Relaxed structures from a DFT study of OH on Se's site in free-standing monolayer 1T-ZrSe2

They can include metastable forms and reference structures, such as a clean host or a free molecule. Learned potentials proposed many of the starting structures, and made any amorphous part.

A slab (HOSe71Zr36, net moment 1 μB), relaxed in HSE06:
109
Lattice="22.7534 0 0 -11.3767 19.705 0 0 0 19" pbc="T T F"
Se 1.939 1.071 7.797
Se 20.816 1.071 7.791
Se 0.002 4.428 7.796
Se 3.819 4.395 7.917
Se 18.933 4.396 7.914
Se 11.377 17.487 7.916
Se 5.721 1.115 7.959
Se 9.487 1.111 8.031
Se 13.265 1.11 8.023
Se 17.03 1.115 7.963
Se 7.589 4.393 8.034
Se 15.165 4.393 8.033
Se -1.929 7.685 7.967
Se 1.93 7.683 7.96
Se 5.701 7.662 8.038
Se 17.052 7.661 8.031
Se -3.808 10.947 8.03
Se 3.809 10.947 8.029
Se 0 10.954 8.01
Se -5.697 14.219 8.032
Se -1.899 14.23 8.022
Se 1.899 14.231 8.029
Se 5.698 14.218 8.025
Se 9.489 14.223 8.036
Se 13.264 14.222 8.03
Se -7.582 17.479 7.964
Se -3.788 17.513 8.01
Se 0.001 17.519 8.025
Se 3.786 17.513 8.008
Se 7.585 17.477 7.961
Se 11.376 4.393 8.059
Se 9.485 7.667 8.073
Se 13.268 7.668 8.079
Se 7.595 10.941 8.061
Se 11.378 10.943 8.077
Se 15.157 10.942 8.061
Zr 1.913 3.291 9.308
Zr 20.838 3.294 9.305
Zr 11.38 19.691 9.311
Zr 3.794 0.001 9.444
Zr 18.962 0 9.436
Zr 0.003 6.566 9.441
Zr 5.7 3.277 9.559
Zr 9.484 3.283 9.609
Zr 13.267 3.283 9.609
Zr 17.051 3.277 9.557
Zr -3.792 6.583 9.559
Zr 3.792 6.579 9.561
Zr 7.583 6.567 9.627
Zr 11.377 6.571 9.646
Zr 15.169 6.568 9.627
Zr -5.689 9.858 9.61
Zr -1.889 9.855 9.566
Zr 1.891 9.855 9.566
Zr 5.69 9.855 9.611
Zr 9.482 9.851 9.646
Zr 13.271 9.852 9.646
Zr -7.581 13.135 9.61
Zr -3.789 13.138 9.593
Zr 0.001 13.139 9.588
Zr 3.791 13.137 9.591
Zr 7.583 13.134 9.61
Zr 11.377 13.139 9.627
Zr -9.469 16.415 9.557
Zr -5.682 16.424 9.565
Zr -1.894 16.42 9.587
Zr 1.894 16.419 9.586
Zr 5.682 16.423 9.565
Zr 9.471 16.417 9.557
Zr -3.79 19.698 9.565
Zr 0 19.702 9.59
Zr 3.791 19.698 9.563
O 0.003 2.185 10.201
Se 3.659 2.2 11.009
Se 19.095 2.199 11.004
Se -1.837 5.348 11.008
Se 1.84 5.35 11.005
Se -9.557 18.722 11.011
Se 9.556 18.719 11.003
Se 7.545 2.182 11.14
Se 15.213 2.182 11.138
Se 5.646 5.446 11.143
Se 17.109 5.446 11.134
Se -3.764 8.722 11.141
Se 0.001 8.694 11.089
Se 3.769 8.722 11.141
Se -1.891 12.024 11.144
Se -3.804 15.336 11.147
Se 0.002 15.325 11.15
Se 3.805 15.335 11.146
Se -7.6 15.365 11.14
Se 7.604 15.365 11.139
Se 11.377 15.376 11.137
Se -5.74 18.639 11.086
Se 1.912 18.613 11.142
Se 5.744 18.641 11.088
H 0.005 2.188 11.165
Se 11.377 2.182 11.17
Se 9.469 5.458 11.187
Se 13.286 5.459 11.193
Se 7.567 8.752 11.191
Se 11.379 8.756 11.209
Se 15.187 8.752 11.19
Se -5.683 12.043 11.175
Se 1.894 12.025 11.15
Se 5.684 12.043 11.167
Se 9.477 12.058 11.194
Se 13.279 12.058 11.187
Se -1.91 18.615 11.15

A slab (HOSe71Zr36, charge -1), relaxed in r2SCAN+rVV10:
109
Lattice="22.7573 0 0 -11.3786 19.7084 0 0 0 19" pbc="T T F"
Se 0.002 4.452 7.77
Se 1.947 1.146 7.904
Se 20.811 1.146 7.902
Se 11.379 17.546 7.913
Se 5.705 1.112 8.016
Se 9.479 1.086 8.044
Se 13.276 1.086 8.042
Se 17.051 1.111 8.012
Se 3.698 4.339 8.046
Se 19.06 4.339 8.042
Se 7.563 4.364 8.019
Se 11.378 4.36 8.02
Se 15.194 4.364 8.016
Se 5.697 7.668 7.992
Se 9.483 7.658 7.994
Se 13.273 7.658 7.992
Se 17.059 7.669 7.988
Se -3.762 10.937 8.036
Se 3.762 10.936 8.038
Se 7.577 10.955 7.993
Se 11.378 10.95 7.978
Se 15.179 10.956 7.991
Se -5.669 14.239 8.012
Se 5.669 14.239 8.012
Se 9.478 14.238 7.964
Se 13.279 14.239 7.964
Se -7.567 17.531 7.974
Se -3.781 17.528 8.039
Se 3.78 17.528 8.037
Se 7.568 17.53 7.971
Se -1.837 7.625 8.075
Se 1.837 7.624 8.078
Se 0 10.929 8.072
Se -1.88 14.229 8.053
Se 1.88 14.229 8.053
Se 0 17.518 8.053
Zr 0.001 0.131 9.441
Zr 3.744 0.042 9.514
Zr 19.013 0.046 9.51
Zr 3.786 6.549 9.516
Zr 18.974 6.548 9.511
Zr 9.478 9.856 9.546
Zr 13.278 9.857 9.544
Zr -7.582 13.15 9.547
Zr 7.582 13.151 9.547
Zr 11.378 13.153 9.528
Zr -9.5 16.456 9.489
Zr 9.498 16.459 9.488
Zr 7.562 0.011 9.618
Zr 11.379 0.002 9.615
Zr 15.197 0.012 9.616
Zr 5.614 3.297 9.58
Zr 9.463 3.281 9.59
Zr 13.291 3.281 9.588
Zr 17.139 3.299 9.574
Zr 7.577 6.559 9.564
Zr 11.38 6.566 9.556
Zr 15.181 6.561 9.561
Zr -1.875 9.786 9.636
Zr 1.875 9.786 9.637
Zr -5.675 9.851 9.565
Zr 5.675 9.852 9.569
Zr -3.784 13.124 9.592
Zr 0 13.11 9.64
Zr 3.784 13.124 9.593
Zr -5.7 16.44 9.577
Zr -1.902 16.421 9.617
Zr 1.901 16.421 9.616
Zr 5.699 16.44 9.575
Zr -1.629 3.29 9.656
Zr 1.628 3.29 9.659
Zr 0.001 6.325 9.719
O -0.001 2.055 10.205
H -0.001 4.348 10.291
Se 3.679 2.195 11.118
Se 19.078 2.196 11.114
Se 5.701 5.476 11.131
Se 9.483 5.484 11.134
Se 13.274 5.484 11.132
Se 17.056 5.476 11.127
Se -3.825 8.74 11.143
Se 3.824 8.741 11.146
Se 7.596 8.763 11.12
Se 11.379 8.768 11.112
Se 15.162 8.762 11.117
Se -5.71 12.047 11.132
Se 5.71 12.048 11.134
Se 9.492 12.057 11.103
Se 13.265 12.056 11.102
Se -7.626 15.35 11.099
Se 7.626 15.351 11.099
Se 11.378 15.359 11.073
Se -5.74 18.628 11.128
Se 5.739 18.63 11.125
Se -9.548 18.665 11.053
Se 9.546 18.665 11.051
Se 7.555 2.207 11.155
Se 11.379 2.205 11.158
Se 15.203 2.208 11.151
Se -2.048 5.482 11.227
Se 2.046 5.482 11.23
Se -0.001 8.693 11.194
Se -1.911 12.03 11.179
Se 1.91 12.031 11.18
Se -3.815 15.329 11.154
Se 0 15.33 11.18
Se 3.815 15.33 11.154
Se -1.905 18.619 11.174
Se 1.906 18.619 11.173

A slab (HOSe71Zr36, charge -1), relaxed in HSE06:
109
Lattice="22.7534 0 0 -11.3767 19.705 0 0 0 19" pbc="T T F"
Se 0.001 4.456 7.78
Se 1.951 1.146 7.906
Se 20.804 1.146 7.906
Se 9.475 14.239 7.95
Se 11.378 17.546 7.908
Se 5.707 1.107 8.018
Se 17.047 1.107 8.019
Se 3.697 4.335 8.043
Se 19.058 4.334 8.044
Se 7.564 4.357 8.011
Se 11.378 4.352 8.013
Se 15.192 4.357 8.012
Se 5.696 7.667 7.979
Se 9.482 7.654 7.974
Se 13.273 7.654 7.975
Se 17.059 7.668 7.98
Se -3.755 10.938 8.039
Se 3.757 10.938 8.038
Se 11.378 10.949 7.956
Se 7.573 10.955 7.977
Se 15.182 10.955 7.978
Se -5.661 14.239 8.013
Se 5.662 14.239 8.012
Se 13.281 14.24 7.95
Se -7.561 17.529 7.974
Se -3.774 17.523 8.049
Se 3.776 17.524 8.049
Se 7.563 17.529 7.973
Se 9.48 1.08 8.05
Se 13.274 1.08 8.051
Se -1.832 7.623 8.079
Se 1.834 7.623 8.079
Se 0.001 10.929 8.082
Se -1.876 14.228 8.067
Se 1.877 14.228 8.067
Se 0.001 17.512 8.07
Zr 0.001 0.137 9.437
Zr 3.746 0.043 9.516
Zr 19.009 0.044 9.516
Zr 3.785 6.545 9.504
Zr 18.971 6.545 9.505
Zr 7.577 6.558 9.544
Zr 11.378 6.565 9.536
Zr 15.179 6.559 9.545
Zr 9.478 9.855 9.519
Zr 13.277 9.856 9.52
Zr -7.58 13.148 9.533
Zr 7.582 13.148 9.532
Zr 11.377 13.152 9.505
Zr -9.497 16.455 9.477
Zr 9.498 16.456 9.476
Zr 7.561 0.011 9.623
Zr 11.378 0.001 9.626
Zr 15.195 0.011 9.623
Zr 5.616 3.298 9.572
Zr 9.464 3.28 9.584
Zr 13.29 3.279 9.585
Zr 17.137 3.298 9.573
Zr -5.673 9.849 9.555
Zr -1.873 9.78 9.639
Zr 1.875 9.78 9.639
Zr 5.675 9.849 9.553
Zr -3.781 13.119 9.596
Zr 3.783 13.12 9.596
Zr -5.698 16.435 9.577
Zr -1.9 16.416 9.632
Zr 1.901 16.417 9.631
Zr 5.699 16.435 9.577
Zr -1.624 3.287 9.656
Zr 1.626 3.287 9.655
Zr 0.001 6.316 9.724
Zr 0.001 13.104 9.652
O 0.001 2.056 10.189
H 0.001 4.342 10.302
Se -9.547 18.658 11.044
Se 9.549 18.658 11.044
Se 3.683 2.196 11.111
Se 7.555 2.211 11.148
Se 15.2 2.211 11.149
Se 19.073 2.195 11.112
Se 5.705 5.478 11.115
Se 9.484 5.488 11.115
Se 13.271 5.489 11.116
Se 17.05 5.478 11.116
Se -3.829 8.737 11.136
Se 3.831 8.737 11.135
Se 7.6 8.762 11.096
Se 11.377 8.768 11.085
Se 15.155 8.761 11.097
Se -5.715 12.042 11.122
Se 5.717 12.041 11.121
Se 9.494 12.052 11.078
Se 13.261 12.052 11.079
Se -7.629 15.344 11.088
Se 7.63 15.344 11.087
Se 11.377 15.351 11.055
Se -5.739 18.624 11.127
Se 5.74 18.623 11.127
Se 11.377 2.21 11.156
Se -2.051 5.478 11.22
Se 2.053 5.478 11.22
Se 0.001 8.69 11.194
Se -1.913 12.025 11.183
Se 1.915 12.025 11.183
Se -3.819 15.324 11.158
Se 0.001 15.325 11.191
Se 3.82 15.324 11.157
Se -1.906 18.618 11.181
Se 1.907 18.617 11.181

A slab (HOSe71Zr36, charge -2, net moment 1 μB), relaxed in r2SCAN+rVV10:
109
Lattice="22.7573 0 0 -11.3786 19.7084 0 0 0 19" pbc="T T F"
Se 0 4.449 7.758
Se 1.948 1.141 7.903
Se 20.807 1.142 7.903
Se 11.379 17.546 7.926
Se 5.708 1.111 8.019
Se 17.048 1.112 8.021
Se 3.699 4.344 8.047
Se 19.056 4.345 8.05
Se 7.565 4.361 8.025
Se 11.38 4.358 8.031
Se 15.194 4.362 8.029
Se 5.695 7.67 7.995
Se 9.485 7.66 7.995
Se 13.275 7.659 7.997
Se 17.062 7.67 8
Se 7.576 10.957 8.002
Se 11.38 10.951 7.987
Se 15.183 10.956 8.006
Se -5.666 14.239 8.028
Se 5.666 14.241 8.026
Se 9.477 14.241 7.973
Se 13.282 14.241 7.973
Se -7.564 17.527 7.987
Se 7.564 17.528 7.987
Se 9.482 1.084 8.053
Se 13.275 1.085 8.054
Se -1.844 7.629 8.08
Se 1.841 7.629 8.078
Se -3.76 10.939 8.056
Se -0.001 10.932 8.09
Se 3.759 10.939 8.053
Se -1.88 14.23 8.072
Se 1.879 14.231 8.072
Se -3.778 17.525 8.058
Se 0 17.515 8.078
Se 3.778 17.527 8.058
Zr 0.001 0.136 9.446
Zr 3.748 0.046 9.522
Zr 19.01 0.05 9.523
Zr -3.781 6.545 9.533
Zr 3.784 6.547 9.529
Zr 11.378 13.153 9.539
Zr -9.498 16.457 9.503
Zr 9.496 16.46 9.503
Zr 7.565 0.012 9.631
Zr 11.38 0.006 9.636
Zr 15.194 0.013 9.634
Zr -1.631 3.297 9.648
Zr 1.631 3.298 9.648
Zr 5.617 3.297 9.585
Zr 9.464 3.283 9.601
Zr 13.291 3.284 9.604
Zr 17.136 3.299 9.589
Zr 7.577 6.561 9.567
Zr 11.38 6.566 9.565
Zr 15.183 6.562 9.572
Zr -5.674 9.849 9.583
Zr 1.874 9.786 9.65
Zr 5.675 9.851 9.578
Zr 9.478 9.855 9.552
Zr 13.279 9.856 9.555
Zr -7.58 13.149 9.564
Zr -3.783 13.126 9.616
Zr 3.783 13.127 9.613
Zr 7.581 13.151 9.561
Zr -5.699 16.442 9.596
Zr -1.901 16.423 9.642
Zr 1.899 16.424 9.642
Zr 5.698 16.444 9.595
Zr 0 6.326 9.71
Zr -1.875 9.786 9.652
Zr 0 13.11 9.663
O 0 2.067 10.202
H 0 4.36 10.274
Se 3.676 2.204 11.119
Se 19.083 2.203 11.122
Se 5.702 5.478 11.142
Se 9.481 5.488 11.147
Se 17.055 5.478 11.147
Se 7.596 8.765 11.127
Se 11.378 8.771 11.121
Se 15.16 8.765 11.131
Se 9.493 12.057 11.118
Se 13.263 12.057 11.119
Se -7.629 15.355 11.117
Se 7.629 15.354 11.115
Se 11.379 15.362 11.085
Se -5.742 18.635 11.147
Se 5.741 18.635 11.148
Se -9.549 18.674 11.063
Se 9.549 18.673 11.063
Se 7.552 2.214 11.164
Se 11.378 2.212 11.174
Se 15.205 2.214 11.168
Se -2.04 5.479 11.242
Se 2.042 5.479 11.239
Se 13.273 5.488 11.151
Se -3.823 8.743 11.162
Se 0.001 8.687 11.205
Se 3.824 8.742 11.158
Se -5.713 12.048 11.157
Se -1.911 12.029 11.205
Se 1.911 12.029 11.204
Se 5.713 12.047 11.152
Se -3.818 15.333 11.177
Se 0 15.333 11.206
Se 3.818 15.332 11.176
Se -1.908 18.625 11.2
Se 1.906 18.624 11.201

A slab (HOSe71Zr36, net moment 1 μB), relaxed in HSE06:
109
Lattice="22.7534 0 0 -11.3767 19.705 0 0 0 19" pbc="T T F"
Se 0.001 4.451 7.787
Se 1.946 1.15 7.911
Se 20.81 1.151 7.907
Se 9.479 7.639 7.923
Se 13.275 7.64 7.924
Se 5.688 7.655 7.941
Se 17.066 7.658 7.942
Se 11.378 10.944 7.89
Se 7.567 10.952 7.917
Se 15.189 10.954 7.923
Se 9.47 14.244 7.896
Se 13.287 14.245 7.901
Se 7.561 17.538 7.946
Se 11.379 17.555 7.887
Se 5.703 1.106 8.013
Se 9.478 1.074 8.036
Se 13.273 1.074 8.032
Se 17.051 1.106 8.005
Se 3.688 4.323 8.038
Se 7.556 4.342 7.99
Se 11.376 4.338 7.983
Se 15.197 4.344 7.986
Se 19.067 4.324 8.035
Se -3.75 10.939 7.999
Se -0.001 10.928 8.047
Se 3.749 10.937 7.994
Se -5.657 14.247 7.976
Se -1.876 14.234 8.037
Se 1.873 14.233 8.032
Se 5.657 14.246 7.966
Se -7.559 17.538 7.955
Se -3.775 17.528 8.032
Se 3.773 17.527 8.023
Se -1.827 7.615 8.057
Se 1.828 7.614 8.057
Se -0.002 17.514 8.05
Zr 0.001 0.142 9.446
Zr 11.377 13.152 9.439
Zr -9.501 16.456 9.446
Zr 9.501 16.457 9.441
Zr 3.744 0.039 9.516
Zr 19.01 0.04 9.508
Zr 3.782 6.544 9.485
Zr 18.973 6.544 9.484
Zr 7.573 6.56 9.503
Zr 11.377 6.565 9.491
Zr 15.18 6.56 9.503
Zr -5.674 9.849 9.507
Zr 5.675 9.849 9.501
Zr 9.476 9.855 9.453
Zr 13.277 9.855 9.456
Zr -7.582 13.148 9.485
Zr 7.583 13.148 9.476
Zr 5.7 16.432 9.546
Zr 7.559 0.01 9.614
Zr 11.377 0.001 9.613
Zr 15.195 0.01 9.605
Zr 5.615 3.297 9.569
Zr 9.462 3.281 9.565
Zr 13.29 3.281 9.562
Zr 17.137 3.297 9.563
Zr -1.874 9.78 9.608
Zr 1.874 9.78 9.606
Zr -3.783 13.118 9.561
Zr 0 13.105 9.619
Zr 3.784 13.118 9.553
Zr -5.7 16.432 9.557
Zr -1.902 16.416 9.613
Zr 1.902 16.416 9.607
Zr -1.626 3.288 9.665
Zr 1.626 3.288 9.667
Zr 0.001 6.318 9.721
O -0.001 2.054 10.2
H 0 4.344 10.315
Se 7.604 8.769 11.045
Se 11.376 8.775 11.028
Se 15.149 8.767 11.048
Se 9.496 12.047 11.017
Se 13.254 12.047 11.021
Se 7.63 15.331 11.047
Se 11.375 15.335 11.013
Se -9.544 18.641 11.036
Se 9.541 18.639 11.031
Se 3.685 2.196 11.115
Se 7.559 2.215 11.139
Se 11.378 2.215 11.138
Se 15.196 2.214 11.133
Se 19.067 2.195 11.109
Se 5.71 5.49 11.094
Se 9.485 5.499 11.081
Se 13.269 5.498 11.08
Se 17.044 5.488 11.092
Se -3.835 8.746 11.102
Se 3.836 8.748 11.099
Se -5.72 12.039 11.079
Se 1.919 12.031 11.147
Se 5.721 12.04 11.072
Se -7.632 15.331 11.055
Se -3.821 15.319 11.134
Se 3.823 15.319 11.126
Se -5.738 18.618 11.118
Se 5.737 18.617 11.109
Se -2.059 5.492 11.212
Se 2.058 5.493 11.213
Se 0.001 8.707 11.172
Se -1.916 12.03 11.15
Se 0.002 15.323 11.168
Se -1.905 18.616 11.169
Se 1.908 18.616 11.164

A slab (HOSe71Zr36, charge -1, net moment 2 μB), relaxed in HSE06:
109
Lattice="22.7534 0 0 -11.3767 19.705 0 0 0 19" pbc="T T F"
Se 1.941 1.069 7.796
Se 20.815 1.068 7.789
Se 0.002 4.429 7.791
Se 3.819 4.393 7.907
Se 18.933 4.395 7.903
Se 11.377 17.487 7.905
Se 5.723 1.109 7.959
Se 9.488 1.107 8.033
Se 13.264 1.107 8.025
Se 17.029 1.11 7.963
Se 7.59 4.391 8.028
Se 11.376 4.391 8.049
Se 15.164 4.392 8.026
Se -1.927 7.686 7.964
Se 1.929 7.684 7.957
Se 5.702 7.661 8.033
Se 17.051 7.66 8.025
Se -3.807 10.949 8.026
Se 3.808 10.947 8.026
Se 7.594 10.941 8.049
Se 15.158 10.942 8.048
Se 0 10.955 8.006
Se -5.695 14.219 8.032
Se -1.898 14.23 8.025
Se 1.898 14.23 8.031
Se 5.695 14.218 8.025
Se 9.488 14.22 8.031
Se 13.265 14.22 8.025
Se -7.58 17.479 7.959
Se -3.787 17.512 8.007
Se 0 17.518 8.026
Se 3.785 17.512 8.005
Se 7.583 17.477 7.957
Se 9.484 7.664 8.068
Se 13.269 7.665 8.073
Se 11.378 10.943 8.067
Zr 1.914 3.291 9.307
Zr 20.837 3.296 9.302
Zr 11.38 19.689 9.307
Zr 3.794 0 9.448
Zr 18.964 0 9.439
Zr 0.003 6.566 9.441
Zr 11.377 -0.002 9.593
Zr 5.701 3.277 9.555
Zr 9.484 3.284 9.608
Zr 13.266 3.284 9.607
Zr 17.051 3.278 9.552
Zr -3.793 6.584 9.552
Zr 3.793 6.58 9.555
Zr 7.583 6.566 9.623
Zr 11.377 6.571 9.64
Zr 15.169 6.568 9.622
Zr -5.691 9.858 9.606
Zr -1.891 9.855 9.565
Zr 1.892 9.855 9.567
Zr 5.692 9.855 9.608
Zr 9.483 9.851 9.639
Zr 13.27 9.851 9.639
Zr -7.582 13.133 9.607
Zr -3.79 13.138 9.593
Zr 0 13.138 9.59
Zr 3.792 13.137 9.591
Zr 7.584 13.133 9.607
Zr 11.377 13.138 9.62
Zr -9.469 16.414 9.552
Zr -5.684 16.423 9.567
Zr -1.895 16.42 9.591
Zr 1.895 16.42 9.59
Zr 5.685 16.423 9.566
Zr 9.472 16.416 9.552
Zr -3.791 19.699 9.568
Zr 3.792 19.699 9.566
O 0.003 2.187 10.199
Se 3.658 2.202 11.01
Se 19.096 2.2 11.004
Se -1.838 5.351 11.005
Se 1.841 5.352 11.003
Se -9.558 18.721 11.01
Se 9.557 18.719 11.001
Se 7.544 2.186 11.147
Se 15.216 2.186 11.145
Se 5.648 5.449 11.139
Se 17.108 5.449 11.129
Se -3.765 8.72 11.145
Se 0.001 8.693 11.091
Se 3.771 8.721 11.145
Se -1.892 12.025 11.145
Se -7.602 15.364 11.145
Se 7.607 15.364 11.144
Se 11.378 15.374 11.136
Se -5.741 18.641 11.089
Se 1.913 18.616 11.146
Se 5.745 18.643 11.09
H 0.004 2.19 11.163
Se 11.378 2.184 11.173
Se 9.469 5.462 11.184
Se 13.287 5.462 11.19
Se 7.569 8.752 11.189
Se 11.379 8.757 11.211
Se 15.186 8.753 11.189
Se -5.683 12.045 11.173
Se 1.896 12.026 11.151
Se 5.685 12.044 11.165
Se 9.479 12.059 11.189
Se 13.278 12.058 11.182
Se -3.805 15.335 11.152
Se 0.003 15.325 11.159
Se 3.807 15.335 11.15
Se -1.91 18.617 11.154

A slab (HOSe71Zr36, charge +1), relaxed in rev-vdW-DF2:
109
Lattice="22.6628 0 0 -11.3314 19.6266 0 0 0 19" pbc="T T F"
Se 1.931 1.067 7.751
Se 20.73 1.067 7.752
Se -0.001 4.411 7.752
Se 5.706 1.117 7.926
Se 16.955 1.118 7.931
Se 3.814 4.384 7.882
Se 18.844 4.386 7.885
Se -1.934 7.655 7.931
Se 1.931 7.655 7.929
Se -7.557 17.398 7.926
Se 7.557 17.399 7.928
Se 11.331 17.403 7.88
Se 9.452 1.113 8.003
Se 13.211 1.114 8.005
Se 7.565 4.384 8.018
Se 11.332 4.383 8.048
Se 15.099 4.384 8.024
Se 5.688 7.629 8.019
Se 16.973 7.63 8.024
Se -3.801 10.9 8.005
Se -0.002 10.908 7.975
Se 3.799 10.901 8.001
Se 7.572 10.894 8.044
Se 15.091 10.892 8.047
Se -5.68 14.157 8.001
Se -1.894 14.173 7.992
Se 1.892 14.173 7.992
Se 5.679 14.158 8.001
Se 9.457 14.158 8.018
Se 13.205 14.157 8.017
Se -3.773 17.445 7.973
Se 3.773 17.446 7.975
Se 0 17.453 7.992
Se 9.45 7.637 8.076
Se 13.213 7.637 8.079
Se 11.332 10.895 8.075
Zr 1.909 3.285 9.285
Zr 20.751 3.285 9.284
Zr 11.332 19.603 9.282
Zr 3.774 0.002 9.403
Zr 18.889 0.004 9.406
Zr -0.001 6.539 9.405
Zr 11.332 -0.002 9.58
Zr 5.677 3.263 9.551
Zr 9.447 3.271 9.611
Zr 13.215 3.27 9.615
Zr 16.984 3.265 9.559
Zr 7.552 6.542 9.642
Zr 15.11 6.543 9.648
Zr -3.776 6.558 9.559
Zr 3.776 6.558 9.556
Zr -5.667 9.819 9.614
Zr -1.881 9.818 9.555
Zr 1.88 9.817 9.553
Zr 5.666 9.819 9.608
Zr -7.551 13.082 9.609
Zr -3.775 13.086 9.579
Zr 0 13.087 9.57
Zr 3.775 13.086 9.577
Zr 7.551 13.082 9.608
Zr 11.33 13.088 9.641
Zr -9.431 16.35 9.552
Zr -5.659 16.361 9.551
Zr -1.887 16.354 9.57
Zr 1.886 16.355 9.571
Zr 5.658 16.36 9.552
Zr 9.428 16.351 9.554
Zr -3.777 19.619 9.552
Zr 3.778 19.619 9.556
Zr 11.331 6.546 9.666
Zr 9.444 9.812 9.663
Zr 13.216 9.814 9.666
O 0.001 2.18 10.188
Se 3.639 2.187 11.004
Se 19.027 2.187 11.007
Se -1.824 5.327 11.006
Se 1.824 5.327 11.006
Se -9.518 18.655 11.003
Se 9.519 18.655 11.005
Se 0 8.653 11.086
Se 1.883 11.98 11.149
Se -3.789 15.279 11.149
Se 3.788 15.277 11.149
Se -1.906 18.54 11.15
Se -5.728 18.572 11.084
Se 5.727 18.571 11.086
H 0 2.181 11.167
Se 7.507 2.171 11.153
Se 11.329 2.169 11.188
Se 15.154 2.171 11.158
Se 5.614 5.421 11.156
Se 9.427 5.432 11.221
Se 13.232 5.433 11.224
Se 17.047 5.423 11.161
Se -3.746 8.69 11.158
Se 3.746 8.689 11.154
Se 7.53 8.721 11.219
Se 11.33 8.725 11.249
Se 15.131 8.722 11.224
Se -5.657 12.003 11.186
Se -1.885 11.981 11.151
Se 5.656 12 11.184
Se 9.432 12.018 11.218
Se 13.229 12.019 11.219
Se -7.569 15.311 11.152
Se -0.001 15.266 11.154
Se 7.568 15.31 11.153
Se 11.332 15.325 11.155
Se 1.903 18.54 11.151

A slab (HOSe71Zr36, net moment 1 μB), relaxed in rev-vdW-DF2:
109
Lattice="22.6628 0 0 -11.3314 19.6266 0 0 0 19" pbc="T T F"
Se 1.935 1.065 7.757
Se 20.73 1.065 7.756
Se 0.002 4.414 7.758
Se 5.705 1.113 7.93
Se 16.959 1.113 7.93
Se 3.815 4.383 7.88
Se 18.85 4.384 7.879
Se -1.926 7.656 7.932
Se 1.928 7.656 7.931
Se -7.553 17.402 7.933
Se 7.555 17.402 7.932
Se 11.333 17.404 7.88
Se 9.452 1.109 8.001
Se 13.212 1.109 8
Se 7.564 4.381 8.013
Se 11.333 4.38 8.033
Se 15.102 4.381 8.014
Se 5.687 7.632 8.014
Se 16.978 7.632 8.014
Se -3.796 10.903 8.004
Se 0.001 10.909 7.973
Se 3.798 10.903 8.003
Se 7.57 10.896 8.034
Se 15.095 10.896 8.035
Se -5.676 14.159 8.003
Se -1.892 14.173 7.994
Se 1.893 14.173 7.994
Se 5.678 14.159 8.001
Se 9.456 14.159 8.014
Se 13.209 14.159 8.014
Se -3.772 17.443 7.971
Se 3.774 17.444 7.971
Se 0.001 17.451 7.994
Se 9.449 7.637 8.063
Se 13.216 7.637 8.064
Se 11.333 10.898 8.065
Zr 1.911 3.283 9.288
Zr 20.751 3.283 9.288
Zr 11.332 19.601 9.29
Zr 3.774 0.002 9.417
Zr 18.889 0.003 9.416
Zr 0.002 6.536 9.418
Zr 5.68 3.262 9.552
Zr 9.448 3.27 9.606
Zr 13.214 3.27 9.607
Zr 16.982 3.263 9.552
Zr 7.554 6.541 9.633
Zr 15.111 6.541 9.634
Zr -3.775 6.557 9.554
Zr 3.778 6.558 9.553
Zr -5.667 9.818 9.608
Zr -1.88 9.815 9.557
Zr 1.881 9.816 9.557
Zr 5.668 9.818 9.608
Zr -7.55 13.08 9.609
Zr -3.774 13.085 9.581
Zr 0.001 13.086 9.575
Zr 3.776 13.085 9.58
Zr 7.551 13.08 9.608
Zr 11.332 13.086 9.635
Zr -9.429 16.348 9.553
Zr 9.429 16.349 9.552
Zr -5.659 16.36 9.556
Zr -1.887 16.354 9.574
Zr 1.887 16.354 9.574
Zr 5.659 16.359 9.556
Zr -3.777 19.618 9.555
Zr 0.001 19.624 9.578
Zr 3.778 19.618 9.555
Zr 11.332 6.545 9.653
Zr 9.446 9.811 9.653
Zr 13.217 9.812 9.654
O 0.001 2.18 10.19
Se 3.64 2.188 11.01
Se 19.023 2.188 11.01
Se -1.827 5.326 11.011
Se 1.827 5.327 11.011
Se 9.519 18.65 11.011
Se -9.52 18.65 11.012
Se 0 8.654 11.093
Se -5.724 18.569 11.092
Se 5.724 18.569 11.092
H 0 2.18 11.169
Se 7.51 2.171 11.159
Se 11.331 2.168 11.184
Se 15.153 2.171 11.159
Se 5.619 5.423 11.154
Se 9.429 5.433 11.212
Se 13.233 5.433 11.214
Se 17.043 5.423 11.154
Se -3.748 8.686 11.161
Se 3.748 8.686 11.16
Se 7.533 8.718 11.213
Se 11.331 8.721 11.244
Se 15.129 8.718 11.213
Se -5.657 11.998 11.187
Se -1.885 11.978 11.154
Se 1.885 11.978 11.155
Se 5.656 11.998 11.185
Se 9.435 12.013 11.215
Se 13.227 12.012 11.214
Se -7.571 15.307 11.161
Se -3.788 15.274 11.154
Se 0 15.264 11.163
Se 3.788 15.274 11.153
Se 7.57 15.307 11.16
Se 11.331 15.318 11.154
Se -1.903 18.539 11.154
Se 1.902 18.539 11.153
